Relaxed surfaces of Ti2Re2W3Os (R-3m)

Miller indices refer to the conventional cell with roughly a = 4.4 Å, c = 21.6 Å. A slab's termination, or an adsorbate's site, needn't be the most stable one. Unless it was free, the lattice is the bulk crystal's, which may come from another functional.

A (0001) slab (2 Os, 4 Re, 4 Ti and 6 W atoms), relaxed in r2SCAN with the first 6 atoms held:
16
Lattice="4.4013 0 0 -2.2006 3.8116 0 0 0 28.3208" pbc="T T F"
W 0 2.541 11.88
W 0 0 12.807
Re 2.201 1.271 13.691
Ti 0 2.541 14.63
Os 0 0 15.51
Ti 2.201 1.271 16.391
Ti 0 0 7.513
Os 2.201 1.271 8.369
Ti 0 2.541 9.028
Re 0 0 10.08
W 2.201 1.271 10.943
Re 0 2.541 17.366
W 0 0 18.208
W 2.201 1.271 19.281
W 0 2.541 20.033
Re 0 0 20.666

A (01-18) slab (5 Os, 10 Re, 10 Ti and 15 W atoms), relaxed in r2SCAN:
40
Lattice="4.4013 0 0 0 12.4908 0 0 0 23.646" pbc="T T F"
Ti 0 11.067 7.301
W 0 1.718 7.432
W 2.201 3.28 7.373
Ti 0 7.93 7.363
Re 2.201 0.245 7.509
W 0 4.848 7.503
Re 2.201 6.299 7.525
Os 2.201 9.495 7.564
W 2.201 11.064 9.549
W 0 0.167 9.594
W 2.201 1.749 9.604
Re 0 3.293 9.587
Ti 2.201 4.882 9.635
Os 0 6.423 9.628
Ti 2.201 7.953 9.579
Re 0 9.532 9.629
Re 2.201 0.189 11.804
Ti 0 1.754 11.833
Os 2.201 3.312 11.823
Ti 0 4.87 11.813
Re 2.201 6.435 11.842
W 0 7.994 11.824
W 2.201 9.557 11.823
W 0 11.121 11.822
Os 0 0.201 14.018
Ti 2.201 1.742 14.011
W 2.201 4.875 14.042
Re 0 9.582 14.016
Re 0 3.331 14.059
W 0 6.457 14.052
W 2.201 8.051 14.097
Ti 2.201 11.161 14.067
Re 2.201 0.325 16.121
W 0 1.776 16.143
Re 2.201 6.379 16.137
Os 2.201 9.62 16.082
W 0 4.906 16.214
W 2.201 3.344 16.273
Ti 0 8.047 16.345
Ti 0 11.185 16.283

A (11-20) slab (5 Os, 10 Re, 10 Ti and 15 W atoms), relaxed in r2SCAN:
40
Lattice="7.6233 0 0 2.5411 7.26 0 0 0 23.5426" pbc="T T F"
Ti 7.611 2.769 7.339
Ti 2.554 4.491 7.339
W 0 0 7.396
W 5.074 0.935 7.435
W 5.09 6.325 7.435
Re 2.558 1.756 7.491
Re 7.606 5.504 7.491
Os 5.082 3.63 7.552
W 1.256 0.934 9.535
W 8.908 6.326 9.535
W 3.812 0 9.573
Re 6.36 1.803 9.568
Ti 3.801 2.757 9.575
Os 1.271 3.63 9.571
Ti 6.363 4.503 9.575
Re 3.804 5.457 9.568
W 0 0 11.771
W 5.094 0.916 11.771
Re 2.545 1.801 11.771
Ti 7.635 2.744 11.771
Os 5.082 3.63 11.771
Ti 2.53 4.516 11.771
Re 7.62 5.458 11.771
W 5.07 6.344 11.771
W 3.812 0 13.97
W 1.256 0.934 14.008
Re 6.36 1.803 13.975
Ti 3.801 2.757 13.967
Os 1.271 3.63 13.972
Ti 6.363 4.503 13.967
Re 3.804 5.457 13.975
W 8.908 6.326 14.008
Os 5.082 3.63 15.991
W 0 0 16.146
W 5.074 0.935 16.108
Re 2.558 1.756 16.052
Re 7.606 5.504 16.052
W 5.09 6.325 16.108
Ti 7.611 2.769 16.204
Ti 2.554 4.491 16.204

A (10-11) slab (6 Os, 12 Re, 12 Ti and 18 W atoms), relaxed in r2SCAN:
48
Lattice="4.4013 0 0 0 14.7406 0 0 0 26.0037" pbc="T T F"
W 0 0.38 7.567
Ti 0 12.194 7.947
Ti 2.201 4.499 7.951
Re 2.201 1.905 8.401
Re 0 9.368 8.479
W 0 6.775 8.845
W 2.201 14.093 8.793
Os 2.201 11.481 9.216
Os 0 4.063 9.257
W 2.201 8.739 9.622
W 0 1.402 9.782
Re 2.201 6.05 10.086
Re 0 13.409 10.189
Ti 0 10.714 10.601
Ti 2.201 3.357 10.692
W 0 8.005 11.095
W 2.201 0.649 11.169
Ti 0 5.305 11.587
Ti 2.201 12.672 11.596
Re 2.201 10.021 12.023
Re 0 2.676 12.124
W 2.201 7.337 12.484
W 0 14.704 12.563
Os 2.201 4.671 13.002
Os 0 12.041 13.002
W 0 9.378 13.441
W 2.201 2.004 13.519
Re 0 6.666 13.879
Re 2.201 14.062 13.981
Ti 0 4.036 14.416
Ti 2.201 11.411 14.408
W 2.201 8.693 14.835
W 0 1.337 14.909
Ti 2.201 5.985 15.312
Ti 0 13.368 15.403
Re 0 10.674 15.815
Re 2.201 3.291 15.918
W 0 7.94 16.222
W 2.201 0.603 16.382
Os 0 5.278 16.747
Os 2.201 12.601 16.788
W 0 2.567 17.159
W 2.201 9.989 17.211
Re 0 14.714 17.525
Re 2.201 7.436 17.603
Ti 2.201 4.843 18.053
Ti 0 11.889 18.057
W 0 8.961 18.437

A (01-15) slab (8 Os, 16 Re, 16 Ti and 24 W atoms), relaxed in r2SCAN:
64
Lattice="4.4013 0 0 0 19.294 0 0 0 26.214" pbc="T T F"
W 0 19.119 7.504
W 0 8.091 7.904
W 2.201 17.713 7.866
Re 2.201 6.732 8.235
Re 0 16.258 8.243
Ti 0 5.038 8.368
Ti 2.201 14.665 8.371
Os 2.201 3.633 8.952
Os 0 13.222 8.995
Ti 0 2.09 9.137
Ti 2.201 11.703 9.1
Re 2.201 0.532 9.471
Re 0 10.129 9.553
W 2.201 8.744 9.826
W 0 18.345 9.88
W 0 7.137 10.231
W 2.201 16.791 10.261
W 2.201 5.605 10.563
W 0 15.212 10.589
Re 0 4.115 10.968
Re 2.201 13.754 10.991
Ti 2.201 2.563 11.265
Ti 0 12.186 11.281
Os 0 1.072 11.641
Os 2.201 10.736 11.663
Ti 0 9.227 12.042
Ti 2.201 18.869 12.044
Re 2.201 7.683 12.361
Re 0 17.305 12.41
W 0 6.176 12.763
W 2.201 15.803 12.788
W 2.201 4.639 13.089
W 0 14.262 13.125
W 0 3.098 13.426
W 2.201 12.725 13.451
Re 2.201 1.596 13.804
Re 0 11.218 13.853
Ti 0 0.032 14.17
Ti 2.201 9.674 14.172
Os 0 8.165 14.551
Os 2.201 17.828 14.573
Ti 2.201 6.715 14.933
Ti 0 16.338 14.949
Re 0 5.147 15.223
Re 2.201 14.785 15.246
W 2.201 3.689 15.625
W 0 13.296 15.651
W 0 2.11 15.953
W 2.201 11.764 15.983
W 2.201 0.556 16.334
W 0 10.156 16.388
Re 2.201 8.772 16.661
Re 0 18.369 16.743
Ti 0 7.198 17.114
Ti 2.201 16.811 17.077
Os 2.201 5.679 17.219
Os 0 15.268 17.262
Ti 0 4.236 17.843
Ti 2.201 13.863 17.846
Re 2.201 2.643 17.971
Re 0 12.169 17.979
W 0 1.188 18.348
W 2.201 10.809 18.31
W 2.201 19.076 18.71

A (12-38) slab (9 Os, 18 Re, 18 Ti and 27 W atoms), relaxed in r2SCAN:
72
Lattice="8.862 0 0 -4.3718 10.7929 0 0 0 24.9524" pbc="T T F"
Ti -2.195 6.253 7.431
Ti 6.728 0.827 7.455
W 2.291 0.882 7.531
W 2.289 3.561 7.481
W 2.387 6.216 7.573
Re 2.278 8.921 7.59
Re -2.026 9.048 7.585
Os 6.76 3.575 7.676
Re 0.104 1.817 8.64
Re 4.498 1.77 8.638
W 0.08 4.525 8.608
Ti 4.577 4.517 8.644
W 0.128 7.188 8.59
W 0.16 9.936 8.604
Ti 4.54 9.893 8.608
Os 4.553 7.178 8.675
W 2.29 0.063 9.934
Os 6.755 0.053 9.928
Ti 6.729 2.726 9.922
W 2.334 2.776 9.919
Re 2.344 5.439 9.931
Re -2.102 5.468 9.939
W -2.089 8.141 9.905
Ti 2.359 8.169 9.926
W 0.095 0.947 11.183
Ti 4.554 0.964 11.199
W 0.127 3.659 11.18
Os 4.545 3.653 11.206
Ti 4.547 6.349 11.198
W 0.147 6.356 11.181
Re 0.137 9.045 11.179
Re 4.592 9.054 11.207
Ti 2.358 9.933 12.445
Re 2.328 1.834 12.474
Re 6.771 1.851 12.479
Ti 2.369 4.546 12.508
W 6.765 4.543 12.455
W -2.067 7.239 12.476
Os 2.364 7.239 12.476
W -2.038 9.935 12.497
Os 4.554 0.032 13.746
Re 0.135 5.425 13.746
W 0.11 0.026 13.772
W 0.142 2.738 13.77
Ti 4.545 2.722 13.753
Re 4.59 5.434 13.773
Ti 0.18 8.13 13.754
W 4.581 8.122 13.771
W 6.765 0.91 15.033
Ti 2.37 0.96 15.03
Os 2.344 3.633 15.024
W 6.809 3.623 15.018
W -2.045 6.338 15.047
Ti 2.368 6.31 15.026
Re -2.033 9.011 15.013
Re 2.383 9.04 15.021
Re 0.133 1.869 16.312
Re 4.601 1.915 16.314
W 4.567 4.542 16.348
Ti 0.187 4.585 16.344
Os 0.175 7.3 16.277
Ti 0.151 9.962 16.309
W 4.648 9.953 16.344
W 4.599 7.29 16.362
Os 2.339 0.111 17.276
W 6.808 2.804 17.421
Re -2.108 5.431 17.367
Re 2.449 5.557 17.363
W 2.341 8.262 17.379
W 6.81 0.125 17.471
Ti 2.371 2.859 17.497
Ti -1.939 8.225 17.521

A (01-12) slab (3 Os, 6 Re, 6 Ti and 9 W atoms), relaxed in r2SCAN:
24
Lattice="4.4013 0 0 0 7.6918 0 0 0 25.5299" pbc="T T F"
Re 0 5.298 7.663
Ti 2.201 3.788 8.273
W 0 0.121 8.395
W 2.201 6.445 9.109
Os 0 2.551 9.239
Ti 2.201 1.347 9.981
W 0 5.12 10.056
Re 0 0.03 10.926
Re 2.201 3.898 10.951
Ti 0 2.579 11.859
W 2.201 6.468 11.852
Os 2.201 1.327 12.765
W 0 5.173 12.765
Ti 0 0.075 13.671
W 2.201 3.879 13.678
Re 0 2.625 14.603
Re 2.201 6.449 14.579
Ti 2.201 1.308 15.549
W 0 5.227 15.473
Os 0 0.104 16.291
W 2.201 3.902 16.421
W 0 2.534 17.135
Ti 2.201 6.559 17.257
Re 0 5.049 17.867

A (10-10) slab (9 Os, 18 Re, 18 Ti and 27 W atoms), relaxed in r2SCAN:
72
Lattice="4.4013 0 0 0 21.7799 0 0 0 24.9044" pbc="T T F"
Ti 0 2.891 7.429
W 0 0.037 7.463
Re 0 5.622 7.54
W 0 8.335 7.523
Ti 0 19.076 7.477
Os 0 10.966 7.647
W 0 13.627 7.557
Re 0 16.267 7.588
Re 2.201 1.833 8.598
Ti 2.201 4.531 8.588
W 2.201 7.298 8.584
Ti 2.201 10.057 8.611
W 2.201 15.454 8.612
W 2.201 20.862 8.578
Re 2.201 12.785 8.67
Os 2.201 18.195 8.664
W 0 0.898 9.818
Os 0 3.621 9.871
W 0 6.324 9.891
Re 0 9.053 9.929
Ti 0 17.227 9.901
Re 0 19.944 9.901
Ti 0 11.756 9.977
W 0 14.496 9.956
Ti 2.201 2.729 11.127
Re 2.201 5.448 11.147
W 2.201 21.77 11.122
W 2.201 8.17 11.18
Os 2.201 10.873 11.217
W 2.201 13.59 11.226
Re 2.201 16.3 11.201
Ti 2.201 19.008 11.155
Re 0 1.815 12.402
Ti 0 4.512 12.412
W 0 20.855 12.405
W 0 7.26 12.452
Ti 0 10.008 12.492
Re 0 12.705 12.502
W 0 15.445 12.499
Os 0 18.15 12.452
W 2.201 0.93 13.678
Os 2.201 3.647 13.688
W 2.201 6.35 13.724
Ti 2.201 17.292 13.75
Re 2.201 20 13.704
Re 2.201 9.072 13.758
Ti 2.201 11.79 13.778
W 2.201 14.53 13.782
W 0 0.024 14.949
Ti 0 2.764 14.927
Re 0 5.467 14.975
W 0 8.196 15.014
Os 0 10.899 15.033
Re 0 16.356 15.004
Ti 0 19.073 15.003
W 0 13.622 15.086
Re 2.201 1.735 16.234
Os 2.201 18.105 16.24
Ti 2.201 4.463 16.293
W 2.201 7.222 16.32
Ti 2.201 9.989 16.316
Re 2.201 12.687 16.306
W 2.201 15.438 16.326
W 2.201 20.846 16.293
W 0 0.893 17.348
Os 0 3.554 17.258
Re 0 20.032 17.317
W 0 6.185 17.381
Re 0 8.898 17.365
W 0 14.483 17.442
Ti 0 17.224 17.427
Ti 0 11.629 17.476

A (1 0 -1 16) slab (8 Os, 16 Re, 16 Ti and 24 W atoms), relaxed in r2SCAN:
64
Lattice="4.4013 0 0 0 21.5862 0 0 0 23.7649" pbc="T T F"
Ti 0 0.872 7.407
Ti 0 6.319 7.536
W 0 14.321 7.517
W 0 16.912 7.508
Os 0 3.615 7.619
Re 0 9.028 7.619
Re 0 19.654 7.617
W 0 11.617 7.654
Ti 2.201 4.516 8.56
W 2.201 17.916 8.588
W 2.201 20.697 8.589
Re 2.201 1.746 8.651
Os 2.201 7.191 8.722
Ti 2.201 9.86 8.685
Re 2.201 12.57 8.695
W 2.201 15.242 8.684
W 0 0.019 9.917
W 0 2.743 9.9
Ti 0 8.16 9.948
W 0 18.884 9.95
Re 0 5.434 9.971
Os 0 10.825 10.034
Ti 0 13.504 10.006
Re 0 16.205 9.952
W 2.201 0.9 11.182
W 2.201 3.597 11.201
W 2.201 6.308 11.203
Os 2.201 14.396 11.239
Ti 2.201 17.071 11.228
Re 2.201 19.763 11.164
Re 2.201 9.007 11.275
Ti 2.201 11.688 11.256
Re 0 1.761 12.49
Ti 0 15.284 12.537
Os 0 17.959 12.526
Ti 0 20.667 12.509
W 0 4.461 12.562
W 0 7.171 12.564
W 0 9.869 12.583
Re 0 12.592 12.6
Os 2.201 21.53 13.731
Ti 2.201 2.609 13.817
Re 2.201 5.334 13.793
W 2.201 10.75 13.848
W 2.201 13.471 13.815
Re 2.201 16.15 13.813
Ti 2.201 18.851 13.759
W 2.201 8.026 13.864
Os 0 3.578 15.043
Ti 0 0.909 15.08
Re 0 9.022 15.114
W 0 17.113 15.081
Re 0 19.785 15.07
Ti 0 6.253 15.205
W 0 11.658 15.176
W 0 14.439 15.177
Re 2.201 1.741 16.146
Os 2.201 7.154 16.146
Re 2.201 12.701 16.148
W 2.201 20.738 16.111
Ti 2.201 4.45 16.229
W 2.201 18.034 16.248
W 2.201 15.443 16.257
Ti 2.201 9.897 16.358

A (11-23) slab (10 Os, 20 Re, 20 Ti and 30 W atoms), relaxed in r2SCAN:
80
Lattice="7.6918 0 0 2.5184 15.0371 0 0 0 25.2701" pbc="T T F"
Ti 3.771 0.558 7.712
Os 5.21 13.287 7.678
Ti 5.164 8.256 7.76
Re 5.333 2.977 8.074
Re 6.511 10.513 8.094
W 6.435 5.333 8.241
W 7.676 12.862 8.236
W 6.359 0.142 8.43
W 7.643 7.711 8.428
W 7.744 2.535 8.73
W 8.986 10.07 8.741
Re 1.165 4.9 9.035
Re 2.502 12.429 9.007
Ti 2.55 7.277 9.204
Ti 3.83 14.812 9.178
Os 2.57 2.1 9.492
Os 3.844 9.626 9.495
Ti 3.811 4.507 9.616
Ti 5.069 12.008 9.738
Re 5.144 6.874 9.97
Re 6.415 14.385 10.033
W 5.134 1.708 10.232
W 6.408 9.233 10.279
W 6.416 4.085 10.528
W 7.7 11.591 10.561
W 7.727 6.446 10.784
W 9.003 13.953 10.77
Re 7.715 1.286 11.025
Re 8.99 8.802 11.034
Ti 1.349 3.656 11.311
Ti 2.61 11.173 11.33
Os 2.601 6.025 11.555
Os 3.862 13.55 11.602
Ti 2.584 0.872 11.834
Ti 3.839 8.393 11.83
Re 3.885 3.231 12.096
Re 5.148 10.741 12.135
W 5.127 5.587 12.341
W 6.403 13.103 12.379
W 5.173 0.422 12.635
W 6.433 7.94 12.635
W 6.462 2.778 12.891
W 7.738 10.293 12.929
Re 7.717 5.139 13.135
Re 8.98 12.649 13.174
Ti 1.334 7.488 13.44
Ti 2.59 15.009 13.436
Os 1.311 2.331 13.668
Os 2.572 9.855 13.715
Ti 2.563 4.708 13.94
Ti 3.825 12.225 13.959
Re 3.875 7.079 14.237
Re 5.15 14.595 14.245
W 3.862 1.928 14.5
W 5.138 9.435 14.486
W 5.165 4.29 14.709
W 6.449 11.796 14.742
W 6.457 6.648 14.991
W 7.732 14.173 15.039
Re 6.451 1.496 15.237
Re 7.722 9.007 15.3
Ti 7.796 3.872 15.533
Ti 9.054 11.374 15.654
Os 1.329 6.255 15.775
Os 2.603 13.78 15.779
Ti 1.344 1.069 16.092
Ti 2.624 8.604 16.066
Re 4.008 10.98 16.235
Re 2.672 3.452 16.263
W 3.879 5.811 16.529
W 5.121 13.346 16.54
W 3.988 0.701 16.84
W 5.222 8.17 16.842
W 5.189 3.018 17.034
W 6.431 10.547 17.03
Re 6.354 5.368 17.177
Re 7.532 12.903 17.197
Ti 7.701 7.625 17.51
Ti 6.576 0.286 17.558
Os 7.655 2.594 17.592

A (02-21) slab (12 Os, 24 Re, 24 Ti and 36 W atoms), relaxed in r2SCAN:
96
Lattice="8.8026 0 0 -2.2006 14.5754 0 0 0 26.1314" pbc="T T F"
Os 0.002 11.057 7.729
W -0.001 13.63 7.811
W 4.404 13.587 7.842
Re 6.6 1.613 8.073
Re 2.203 1.653 8.059
Ti 2.198 4.423 8.192
Ti 6.605 4.45 8.191
W 2.225 7.148 8.408
W 6.576 7.135 8.4
Ti 2.247 9.96 8.582
Ti 6.56 9.955 8.583
Re 2.213 12.655 8.863
Re 6.591 12.655 8.862
W 0.011 0.732 9.007
W 4.391 0.73 9.008
Os -0.007 3.455 9.294
Os 4.408 3.452 9.295
W 0.005 6.126 9.449
W 4.395 6.093 9.453
Re -0.004 8.796 9.678
Re 4.405 8.796 9.728
Ti 4.402 11.462 9.92
Ti 0 11.497 10.025
W 0 14.243 10.274
W 4.403 14.221 10.259
Ti 6.603 2.37 10.445
Ti 2.2 2.388 10.454
Re 2.2 5.078 10.683
Re 6.603 5.083 10.682
W 2.201 7.819 10.848
W 6.601 7.815 10.845
Os 2.208 10.514 11.141
Os 6.596 10.515 11.139
W 2.205 13.211 11.442
W 6.598 13.209 11.444
Re 0.002 1.34 11.659
Re 4.4 1.34 11.658
Ti -0.003 4.035 11.849
Ti 4.404 4.033 11.851
W 0.006 6.79 12.06
W 4.395 6.788 12.073
Ti 0.001 9.516 12.331
Ti 4.401 9.519 12.344
Re -0.001 12.219 12.638
Re 4.402 12.203 12.603
W 2.201 0.368 12.885
W 6.603 0.366 12.879
Os 2.2 3.066 13.069
Os 6.603 3.058 13.063
W 6.602 5.757 13.246
W 2.2 5.758 13.253
Re 2.2 8.497 13.529
Re 6.603 8.481 13.493
Ti 2.201 11.181 13.787
Ti 6.601 11.184 13.8
W 2.207 13.913 14.058
W 6.596 13.911 14.071
Ti 0.003 2.089 14.283
Ti 4.398 2.092 14.281
Re -0.002 4.785 14.473
Re 4.403 4.785 14.474
W 0.004 7.491 14.687
W 4.397 7.489 14.689
Os 0.006 10.185 14.992
Os 4.394 10.186 14.991
W 0.001 12.885 15.287
W 4.401 12.882 15.283
Re 2.199 1.042 15.45
Re 6.603 1.047 15.448
Ti 6.603 3.737 15.677
Ti 2.2 3.755 15.687
W 2.199 6.479 15.872
W 6.602 6.457 15.857
Ti 6.602 9.203 16.106
Ti 2.2 9.238 16.212
Re 2.197 11.904 16.403
Re 6.606 11.904 16.454
W 4.407 0.032 16.678
W 6.596 14.574 16.682
Os 0.007 2.67 16.837
Os 4.394 2.673 16.837
W -0.011 5.392 17.125
W 4.411 5.394 17.124
Re 0.011 8.045 17.269
Re 4.389 8.046 17.269
Ti 0.042 10.745 17.549
Ti 4.355 10.74 17.549
W 0.026 13.566 17.732
W 4.377 13.552 17.724
Ti 2.198 1.675 17.941
Ti 6.605 1.702 17.94
Re 2.203 4.512 18.058
Re 6.6 4.472 18.073
W 2.198 7.114 18.289
W 6.603 7.07 18.321
Os 6.6 9.643 18.402

A (11-26) slab (6 Os, 12 Re, 12 Ti and 18 W atoms), relaxed in r2SCAN:
48
Lattice="7.6233 0 0 2.5411 8.4899 0 0 0 26.0264" pbc="T T F"
Re 7.635 4.777 7.594
Ti 3.761 1.165 7.976
W 5.178 5.43 7.981
W 2.573 6.087 8.349
Os 1.338 2.004 8.529
Ti 6.407 2.713 8.735
W 7.637 6.974 8.843
Re 3.867 3.521 9.23
Re 5.114 7.731 9.228
Ti 7.603 0.084 9.612
W 1.313 4.26 9.692
Os 5.063 0.828 10.158
W 6.35 5.071 10.2
Ti 2.517 1.573 10.664
W 3.77 5.887 10.662
Re 8.881 6.638 11.13
Re 7.588 2.372 11.158
W 5.071 3.134 11.588
Ti 6.334 7.431 11.627
W 2.545 3.939 12.062
Os 3.793 8.169 12.066
Ti 6.349 0.433 12.514
W 7.639 4.721 12.552
Re 3.804 1.247 13.021
Re 5.09 5.465 13.005
W 1.254 1.991 13.474
Ti 2.545 6.279 13.513
W 6.348 2.773 13.965
Os 7.642 7.033 13.961
W 3.822 3.578 14.439
Ti 5.101 7.771 14.399
Re 7.636 0.074 14.897
Re 1.306 4.34 14.868
W 5.124 0.825 15.365
Ti 6.377 5.139 15.362
W 2.544 1.641 15.827
Os 3.83 5.884 15.869
W 7.581 2.452 16.334
Ti 8.915 6.628 16.415
Re 5.027 3.192 16.797
Re 6.321 7.472 16.799
W 3.798 8.229 17.184
Ti 2.487 3.999 17.291
Os 7.556 4.709 17.497
W 6.321 0.626 17.678
W 3.716 1.282 18.045
Ti 5.132 5.547 18.05
Re 1.259 1.935 18.433

A (1 0 -1 10) slab (6 Os, 12 Re, 12 Ti and 18 W atoms), relaxed in r2SCAN:
48
Lattice="4.4013 0 0 0 14.6334 0 0 0 26.0785" pbc="T T F"
Re 0 7.833 7.646
Ti 0 10.635 7.88
W 2.201 3.566 8.043
W 2.201 6.108 8.318
Os 0 13.361 8.54
Ti 0 1.411 8.811
W 2.201 8.739 8.777
Re 0 4.066 9.226
Re 2.201 11.311 9.227
Ti 2.201 14.081 9.612
W 0 6.691 9.782
Os 2.201 2.088 10.163
W 0 9.417 10.212
W 0 12.097 10.636
Ti 2.201 4.747 10.744
Re 0 0.119 11.151
Re 2.201 7.409 11.151
Ti 0 2.753 11.598
W 2.201 10.073 11.64
Os 0 5.393 12.124
W 2.201 12.722 12.068
W 2.201 0.747 12.539
Ti 0 8.044 12.568
Re 2.201 3.39 13.034
Re 0 10.725 13.045
Ti 2.201 6.071 13.51
W 0 13.368 13.54
W 0 1.393 14.01
Os 2.201 8.722 13.955
W 0 4.042 14.439
Ti 2.201 11.362 14.481
Re 0 6.706 14.928
Re 2.201 13.996 14.927
Ti 0 9.368 15.334
W 2.201 2.018 15.442
W 2.201 4.698 15.867
Os 0 12.027 15.915
W 2.201 7.424 16.296
Ti 0 0.034 16.467
Re 0 2.804 16.852
Re 2.201 10.049 16.853
W 0 5.376 17.302
Ti 2.201 12.704 17.268
Os 2.201 0.754 17.539
W 0 8.007 17.761
W 0 10.549 18.036
Ti 2.201 3.48 18.199
Re 2.201 6.282 18.432

A (10-17) slab (5 Os, 10 Re, 10 Ti and 15 W atoms), relaxed in r2SCAN with the first 14 atoms held:
40
Lattice="4.4013 0 0 -2.2006 11.4807 0 0 0 26.4758" pbc="T T F"
Ti 0 10.267 11.266
Re 0 3.446 11.585
W 2.201 8.129 11.875
Os 2.201 1.311 12.191
W 0 5.974 12.507
Re 2.201 10.657 12.797
Ti 2.201 3.836 13.116
W 0 8.528 13.396
Ti 0 1.739 13.676
Re 2.201 6.399 13.995
W 0 11.082 14.285
Os 0 4.264 14.601
W 2.201 8.926 14.917
Re 2.201 2.129 15.207
Os 0 6.92 7.622
W 0 0.163 7.898
Re 2.201 4.473 8.178
Ti 0 9.382 8.316
W 0 2.659 8.549
Ti 2.201 7.297 8.736
Re 2.201 0.481 9.137
W 0 5.204 9.429
Os 2.201 9.85 9.748
W 2.201 2.995 10.107
Re 0 7.733 10.393
Ti 0 0.905 10.739
W 2.201 5.598 10.978
Ti 0 6.794 15.515
W 2.201 11.466 15.81
Ti 2.201 4.684 16.051
Re 0 9.368 16.478
W 0 2.585 16.674
Os 2.201 7.246 17.056
W 2.201 0.425 17.335
Re 0 5.089 17.66
Ti 2.201 9.867 17.929
W 2.201 2.928 18.217
Ti 0 7.538 18.408
Re 0 1.122 18.609
W 2.201 5.413 18.89
